Relaxed crystal structures

Sr2GeSe4 (Pnma), relaxed in r2SCAN:
{"group": "Pnma", "cell": {"a": 14.803, "b": 9.134, "c": 6.804}, "sites": [["Sr", "4a", 0, 0, 0], ["Sr", "4c", 0.2239, 0.25, 0.4733], ["Ge", "4c", 0.4049, 0.25, 0.9043], ["Se", "4c", 0.0538, 0.25, 0.7262], ["Se", "4c", 0.4084, 0.25, 0.2489], ["Se", "8d", 0.1716, 0.5467, 0.2648]]}

CdSb2Se4 (C2/m), relaxed in r2SCAN:
{"group": "C2/m", "cell": {"a": 13.665, "b": 4.027, "c": 8.064, "beta": 104.32}, "sites": [["Cd", "2a", 0, 0, 0], ["Sb", "4i", 0.2588, 0, 0.7633], ["Se", "4i", 0.1315, 0, 0.3308], ["Se", "4i", 0.3734, 0, 0.0766]]}

CdSb2Se4 (C2/m), relaxed in r2SCAN:
{"group": "C2/m", "cell": {"a": 13.744, "b": 4.049, "c": 15.958, "beta": 116.19}, "sites": [["Cd", "2a", 0, 0, 0], ["Cd", "2d", 0, 0.5, 0.5], ["Sb", "4i", 0.3563, 0, 0.1236], ["Sb", "4i", 0.726, 0, 0.3722], ["Se", "4i", 0.006, 0, 0.1776], ["Se", "4i", 0.1211, 0, 0.4568], ["Se", "4i", 0.3388, 0, 0.9531], ["Se", "4i", 0.33, 0, 0.3272]]}

Tl2SnSe4 (Ama2), relaxed in r2SCAN:
{"group": "Ama2", "cell": {"a": 11.647, "b": 11.478, "c": 6.924}, "sites": [["Tl", "4a", 0, 0, 0], ["Tl", "4b", 0.25, 0.1589, 0.4318], ["Sn", "4b", 0.25, 0.2853, 0.9877], ["Se", "4b", 0.25, 0.094, 0.791], ["Se", "4b", 0.25, 0.4449, 0.7423], ["Se", "8c", 0.0822, 0.2641, 0.2245]]}

Tl2SnSe4 (P21/c), relaxed in r2SCAN:
{"group": "P2_1/c", "cell": {"a": 10.133, "b": 7.705, "c": 13.943, "beta": 119.38}, "sites": [["Tl", "4e", 0.773, -0.021, 0.1384], ["Tl", "4e", 0.3717, 0.9194, 0.6075], ["Sn", "4e", 0.2122, 0.0364, 0.1685], ["Se", "4e", 0.3028, 0.0813, 0.3676], ["Se", "4e", 0.4097, 0.0045, 0.1123], ["Se", "4e", 0.0206, 0.2857, 0.068], ["Se", "4e", 0.0375, 0.7647, 0.1158]]}
